Relaxed structures from a DFT study of a regular Si-Si bond near the interface of SiO2 on Si(001)

They can include metastable forms and reference structures, such as a clean host or a free molecule. Learned potentials proposed many of the starting structures, and made any amorphous part.

A periodic cell (H6O86Si166, charge +2), relaxed in r2SCAN:
258
Lattice="12.1738 0 0 0 12.1738 0 -0.3008 0.1299 29.8115" pbc="T T T"
O 0.975 8.325 0.009
O 5.979 6.069 0.104
Si 9.38 11.251 0.093
O 3.823 1.397 0.226
Si 2.472 8.95 0.38
Si 2.271 0.938 0.519
O 10.426 10.077 0.471
Si 4.488 5.555 0.615
Si 11.732 7.673 0.615
Si 7.13 10.575 0.607
Si 5.308 1.931 0.682
Si 11.911 3.916 0.716
Si 7.472 6.622 0.653
Si 9.561 3.283 0.88
O 9.906 0.292 1.016
Si 2.334 10.988 1.688
Si 3.53 7.344 1.829
Si 6.128 0.08 1.919
Si 1.117 2.446 1.949
Si 7.21 8.596 1.92
Si 10.911 9.433 1.918
Si 8.42 4.968 2.026
Si 12.111 5.868 1.993
Si 4.828 3.744 2.071
Si 9.672 1.39 2.207
Si 4.188 11.564 3.136
Si 5.338 8.013 3.232
Si 0.524 10.413 3.153
Si 2.929 3.14 3.307
Si 1.775 6.644 3.253
Si 9.045 9.089 3.321
Si 7.815 0.687 3.427
Si 11.585 1.787 3.445
Si 6.652 4.286 3.405
Si 10.251 5.553 3.382
Si 3.561 1.22 4.567
Si 5.997 6.18 4.646
Si 1.136 8.554 4.552
Si 4.763 9.807 4.63
Si 10.882 3.68 4.702
Si 2.366 4.914 4.727
Si 8.454 10.961 4.671
Si -0.039 12.111 4.72
Si 7.216 2.479 4.787
Si 9.655 7.344 4.761
Si 1.787 0.609 6.014
Si 5.342 1.839 6.022
Si 4.207 5.527 6.037
Si 11.527 7.972 6.016
Si 2.942 9.162 5.972
Si 6.604 10.371 6.008
Si 10.27 11.56 6.044
Si 9.069 3.074 6.081
Si 0.525 4.309 6.05
Si 7.807 6.736 6.059
Si 9.676 1.231 7.404
Si 1.148 2.452 7.372
Si 4.781 3.676 7.39
Si 8.432 4.905 7.418
Si -0.072 6.14 7.397
Si 3.573 7.355 7.38
Si 7.21 8.563 7.413
Si 10.887 9.759 7.419
Si 2.368 10.969 7.386
Si 5.996 12.199 7.383
Si 7.826 0.642 8.737
Si 11.498 1.861 8.746
Si 2.962 3.076 8.742
Si 1.76 6.727 8.747
Si 4.178 11.58 8.75
Si 6.607 4.274 8.761
Si 10.275 5.522 8.752
Si 5.395 7.938 8.769
Si 9.047 9.15 8.77
Si 0.535 10.398 8.758
Si -0.068 0.056 10.118
Si 3.568 1.247 10.102
Si 7.237 2.461 10.12
Si 10.9 3.694 10.111
Si 2.373 4.897 10.112
Si 5.99 6.094 10.135
Si 9.638 7.309 10.132
Si 1.13 8.55 10.09
Si 4.79 9.769 10.118
Si 8.441 11.001 10.102
Si 2.949 9.139 11.448
Si 1.746 0.664 11.486
Si 5.396 1.85 11.452
Si 9.068 3.104 11.469
Si 0.574 4.276 11.476
Si 4.177 5.491 11.521
Si 7.821 6.681 11.512
Si 11.482 7.928 11.456
Si 6.611 10.403 11.465
Si 10.259 11.634 11.456
Si 6.001 0.055 12.834
Si 9.684 1.301 12.827
Si -0.03 6.106 12.804
Si 3.538 7.344 12.848
Si 7.188 8.552 12.784
Si 10.836 9.772 12.757
Si 2.337 10.965 12.772
Si 1.192 2.485 12.898
Si 4.809 3.64 12.857
Si 8.448 4.866 12.918
Si 8.993 9.207 14.124
Si 0.493 10.33 14.098
Si 4.139 11.556 14.139
Si 7.831 0.754 14.167
Si 11.498 1.909 14.216
Si 10.366 5.51 14.193
Si 5.377 7.98 14.178
Si 3.056 3.011 14.296
Si 6.589 4.226 14.287
Si 1.743 6.692 14.258
Si 9.726 7.407 15.422
Si 8.368 11.069 15.439
Si -0.101 12.162 15.425
Si 5.979 6.162 15.492
Si 1.05 8.543 15.549
Si 3.598 1.103 15.639
Si 10.933 3.716 15.646
Si 2.517 4.891 15.609
Si 4.775 9.788 15.551
Si 7.153 2.394 15.759
Si 7.952 6.599 16.669
Si 10.276 11.45 16.734
Si 1.774 0.112 16.819
Si 2.826 9.353 16.836
Si 6.44 10.937 16.795
Si 8.898 3.556 16.902
Si 0.691 4.333 16.945
Si 11.247 8.467 16.908
Si 5.542 1.057 17.017
Si 4.317 5.572 17.036
O 8.3 5.071 17.123
O 10.739 9.966 17.251
O 2.316 10.823 17.321
O 0.408 5.799 17.593
H 4.807 4.337 17.718
H 10.028 0.158 17.904
O 7.855 7.638 17.913
O 1.261 0.778 18.207
O 1.044 3.362 18.204
O 3.066 8.416 18.164
O 6.896 10.167 18.179
O 9.239 3.106 18.434
O 11.342 7.846 18.405
Si 4.148 7.302 18.674
Si 7.035 8.685 18.831
Si 11.72 6.344 18.852
O 10.384 5.462 18.974
O 5.54 8.086 18.952
Si 1.588 2.103 19.064
Si 4.609 1.354 19.223
O 3.201 2.201 19.233
Si 9.681 4.151 19.609
O 4.327 12.023 19.798
O 3.72 6.721 20.144
O 5.626 2.147 20.198
O 0.437 6.331 20.174
O 7.838 8.818 20.216
O 8.406 4.652 20.433
O 0.798 1.984 20.466
O 10.779 3.423 20.501
H 2.138 11.008 20.585
O 6.071 5.725 20.792
O 10.597 0.877 21.131
O 8.01 1.483 21.062
H 2.423 7.971 21.12
O 8.718 11.154 21.115
Si 3.467 11.39 21.054
Si 11.544 2.199 21.198
Si 4.711 6.357 21.404
Si 6.564 2.038 21.516
Si 7.274 4.935 21.528
Si 8.131 9.709 21.541
Si 9.114 0.449 21.641
Si 0.551 6.935 21.67
O 4.219 10.098 21.67
O 1.726 8.035 21.78
O 6.739 3.526 22.125
O 11.326 7.637 22.05
O 3.36 0.356 22.2
O 5.074 7.705 22.203
O 4.006 5.245 22.333
O 6.732 9.829 22.327
O 9.213 9.044 22.515
O 5.876 1.076 22.633
O 0.791 5.661 22.637
Si 5.244 9.265 22.591
O 11.778 2.649 22.732
O 7.783 5.857 22.758
Si 4.35 1.138 23.206
O 3.909 2.685 23.166
O 9.973 4.578 23.195
Si 10.405 8.238 23.22
O 9.023 0.543 23.256
Si 3.88 4.229 23.588
Si 10.998 3.516 23.856
Si 8.961 5.66 23.851
O 9.746 7.045 24.107
Si 1.08 5.299 24.177
O 11.305 9.148 24.219
O 4.982 9.434 24.19
O 2.461 4.494 24.302
O 11.291 0.239 24.455
Si 9.842 0.94 24.581
O 4.256 0.452 24.678
O -0.092 4.326 24.743
O 5.05 4.507 24.683
O 10.089 2.527 24.753
O 1.145 6.665 25.023
O 1.7 12.004 24.952
O 4.811 7.051 25.13
O 8.388 5.115 25.253
Si 5.439 8.507 25.442
O 7.066 8.489 25.594
Si 0.221 12.162 25.593
Si 3.091 12.282 25.748
Si 11.188 9.383 25.825
O 9.051 0.448 25.882
Si 4.952 5.619 25.855
O 9.594 9.435 26.086
O -0.236 10.756 26.296
Si 1.118 7.38 26.466
O 2.263 8.525 26.496
O 0.312 1.322 26.556
O 11.866 8.141 26.637
Si 8.079 9.262 26.601
O 2.914 1.401 26.723
Si 7.752 5.066 26.725
O 3.31 11.014 26.726
O 3.683 5.259 26.773
O 6.284 5.738 26.755
O 7.457 10.743 26.821
O 4.825 8.978 26.873
O 7.468 3.541 27.166
Si 3.329 9.485 27.234
Si 8.279 12.09 27.169
Si 1.557 1.937 27.432
O 1.745 3.556 27.61
O 1.383 6.218 27.59
O 7.268 1.02 27.767
Si 2.472 5.013 27.796
O 8.738 5.854 27.755
O 8.183 8.465 28.008
O 9.337 11.734 28.347
Si 7.29 2.509 28.382
Si 8.744 7.142 28.763
O 3.026 9.387 28.835
O 1.277 1.228 28.874
H -0.146 4.285 29.125
O 5.899 2.62 29.234
H 6.029 10.486 29.186
O 8.561 2.79 29.342
O 3.149 5.158 29.275
O 10.272 7.406 29.319

A periodic cell (H6O86Si166, charge +1, net moment 1 μB), relaxed in r2SCAN:
258
Lattice="12.1738 0 0 0 12.1738 0 -0.3008 0.1299 29.8115" pbc="T T T"
O 0.976 8.327 0.003
O 5.981 6.07 0.101
Si 9.375 11.252 0.099
O 3.822 1.394 0.217
Si 2.472 8.951 0.39
Si 2.271 0.932 0.527
O 10.427 10.084 0.472
Si 4.491 5.555 0.624
Si 11.735 7.676 0.621
Si 7.128 10.572 0.616
Si 5.304 1.927 0.689
Si 11.915 3.914 0.721
Si 7.471 6.621 0.66
Si 9.565 3.285 0.884
O 9.897 0.3 1.011
Si 2.333 10.986 1.683
Si 3.529 7.343 1.825
Si 6.126 0.081 1.92
Si 1.121 2.442 1.947
Si 7.212 8.594 1.924
Si 10.914 9.433 1.918
Si 8.422 4.968 2.029
Si 12.111 5.869 1.986
Si 4.83 3.741 2.069
Si 9.671 1.394 2.21
Si 4.186 11.563 3.14
Si 5.337 8.012 3.235
Si 0.524 10.416 3.156
Si 2.929 3.141 3.31
Si 1.775 6.644 3.254
Si 9.048 9.092 3.324
Si 7.815 0.689 3.429
Si 11.588 1.786 3.445
Si 6.653 4.286 3.406
Si 10.254 5.555 3.383
Si 1.135 8.553 4.546
Si 3.558 1.221 4.564
Si 5.999 6.181 4.643
Si 4.762 9.806 4.628
Si 10.883 3.68 4.696
Si 2.369 4.917 4.724
Si 8.453 10.962 4.669
Si -0.039 12.111 4.72
Si 7.215 2.481 4.786
Si 9.658 7.345 4.759
Si 1.787 0.61 6.015
Si 5.341 1.838 6.021
Si 0.527 4.309 6.048
Si 4.208 5.529 6.037
Si 11.528 7.973 6.017
Si 2.94 9.16 5.971
Si 6.604 10.371 6.008
Si 10.27 11.56 6.044
Si 9.071 3.075 6.079
Si 7.808 6.737 6.058
Si 9.676 1.231 7.4
Si 1.149 2.455 7.37
Si 4.782 3.677 7.385
Si 8.434 4.905 7.415
Si -0.069 6.139 7.394
Si 3.573 7.356 7.379
Si 7.211 8.562 7.41
Si 10.887 9.759 7.418
Si 2.366 10.969 7.383
Si 5.994 12.198 7.38
Si 7.828 0.641 8.735
Si 11.499 1.86 8.745
Si 2.962 3.078 8.741
Si 1.76 6.728 8.747
Si 4.178 11.578 8.748
Si 6.607 4.274 8.759
Si 10.276 5.524 8.75
Si 5.395 7.94 8.768
Si 9.048 9.148 8.771
Si 0.536 10.397 8.758
Si -0.069 0.056 10.118
Si 3.568 1.248 10.097
Si 7.237 2.461 10.117
Si 10.901 3.695 10.109
Si 2.375 4.899 10.112
Si 5.991 6.095 10.134
Si 9.64 7.308 10.134
Si 1.129 8.551 10.092
Si 4.79 9.768 10.118
Si 8.441 11.001 10.102
Si 5.397 1.849 11.45
Si 2.951 9.14 11.446
Si 1.749 0.664 11.485
Si 9.067 3.105 11.469
Si 0.573 4.278 11.475
Si 4.175 5.495 11.521
Si 7.82 6.681 11.511
Si 11.483 7.928 11.458
Si 6.614 10.4 11.464
Si 10.261 11.631 11.457
Si 9.684 1.3 12.825
Si -0.03 6.105 12.809
Si 7.19 8.551 12.788
Si 10.836 9.77 12.764
Si 2.337 10.964 12.771
Si 6.001 12.227 12.832
Si 1.191 2.486 12.896
Si 4.811 3.64 12.854
Si 8.449 4.867 12.92
Si 3.537 7.347 12.853
Si 8.994 9.203 14.124
Si 0.499 10.328 14.096
Si 4.142 11.555 14.137
Si 7.833 0.752 14.166
Si 11.499 1.907 14.215
Si 10.363 5.512 14.192
Si 5.377 7.981 14.174
Si 3.055 3.013 14.293
Si 6.585 4.227 14.285
Si 1.742 6.695 14.256
Si 9.725 7.405 15.433
Si 8.371 11.069 15.44
Si -0.098 12.159 15.423
Si 5.98 6.164 15.495
Si 3.597 1.103 15.636
Si 10.93 3.715 15.644
Si 2.513 4.892 15.608
Si 1.052 8.546 15.557
Si 4.777 9.786 15.554
Si 7.155 2.394 15.756
Si 7.95 6.596 16.664
Si 10.281 11.447 16.73
Si 1.776 0.11 16.816
Si 2.831 9.355 16.831
Si 6.444 10.933 16.79
Si 8.897 3.556 16.898
Si 0.689 4.329 16.939
Si 11.252 8.467 16.901
Si 5.543 1.054 17.01
Si 4.313 5.574 17.03
O 8.298 5.069 17.132
O 10.739 9.964 17.257
O 2.322 10.825 17.326
O 0.408 5.792 17.597
H 4.803 4.344 17.723
H 10.034 0.158 17.898
O 7.853 7.632 17.916
O 1.263 0.774 18.208
O 1.044 3.36 18.203
O 3.068 8.422 18.168
O 6.895 10.165 18.181
O 9.24 3.106 18.434
O 11.348 7.848 18.405
Si 4.146 7.303 18.668
Si 11.72 6.346 18.848
Si 7.033 8.682 18.827
O 10.382 5.467 18.982
O 5.539 8.083 18.962
Si 1.589 2.101 19.059
Si 4.612 1.354 19.214
O 3.201 2.197 19.238
Si 9.679 4.153 19.605
O 4.334 12.025 19.801
O 3.718 6.721 20.142
O 5.626 2.147 20.196
O 0.434 6.329 20.175
O 7.837 8.817 20.215
O 8.406 4.648 20.436
O 0.797 1.985 20.463
O 10.775 3.424 20.503
H 2.14 11.011 20.581
O 6.07 5.724 20.795
O 10.597 0.878 21.134
O 8.008 1.481 21.066
H 2.418 7.97 21.114
O 8.72 11.153 21.117
Si 3.469 11.393 21.05
Si 11.544 2.201 21.195
Si 4.709 6.359 21.399
Si 6.561 2.037 21.514
Si 7.273 4.933 21.528
Si 8.129 9.707 21.538
Si 9.114 0.448 21.642
Si 0.548 6.935 21.668
O 4.217 10.101 21.673
O 1.725 8.032 21.779
O 6.737 3.525 22.126
O 11.325 7.64 22.052
O 3.356 0.356 22.2
O 5.073 7.706 22.202
O 4.005 5.247 22.331
O 6.73 9.831 22.326
O 9.209 9.042 22.517
O 5.873 1.076 22.633
O 0.786 5.662 22.639
Si 5.243 9.266 22.59
O 11.779 2.65 22.73
O 7.781 5.853 22.761
Si 4.347 1.138 23.204
O 3.908 2.687 23.166
O 9.972 4.577 23.197
Si 10.402 8.237 23.22
O 9.024 0.54 23.258
Si 3.88 4.231 23.586
Si 10.998 3.514 23.855
Si 8.959 5.657 23.855
O 9.745 7.043 24.106
Si 1.079 5.3 24.178
O 11.301 9.149 24.22
O 4.982 9.434 24.189
O 2.459 4.493 24.298
O 11.293 0.239 24.456
Si 9.844 0.938 24.583
O 4.254 0.453 24.677
O -0.094 4.325 24.742
O 5.048 4.509 24.681
O 10.09 2.525 24.751
O 1.145 6.666 25.024
O 1.7 12.001 24.953
O 4.809 7.052 25.127
O 8.388 5.114 25.257
Si 5.438 8.507 25.443
O 7.065 8.491 25.594
Si 0.222 12.161 25.596
Si 3.09 12.28 25.75
Si 11.186 9.382 25.828
O 9.055 0.445 25.883
Si 4.95 5.62 25.855
O 9.592 9.432 26.087
O -0.238 10.755 26.296
Si 1.12 7.378 26.47
O 2.264 8.524 26.496
O 0.315 1.322 26.557
O 11.867 8.139 26.635
Si 8.077 9.262 26.605
O 2.914 1.399 26.723
Si 7.751 5.07 26.731
O 3.312 11.011 26.723
O 3.68 5.259 26.768
O 6.283 5.742 26.751
O 7.455 10.746 26.816
O 4.824 8.976 26.873
O 7.463 3.546 27.172
Si 3.328 9.483 27.241
Si 8.278 12.091 27.172
Si 1.56 1.934 27.44
O 1.75 3.554 27.61
O 1.384 6.214 27.59
O 7.269 1.027 27.759
Si 2.475 5.011 27.802
O 8.737 5.863 27.754
O 8.178 8.467 28.01
O 9.332 11.731 28.349
Si 7.289 2.512 28.389
Si 8.744 7.147 28.773
O 3.026 9.386 28.836
O 1.277 1.22 28.876
H -0.151 4.283 29.127
O 5.898 2.617 29.236
H 6.033 10.484 29.189
O 8.563 2.792 29.341
O 3.156 5.157 29.273
O 10.273 7.414 29.317
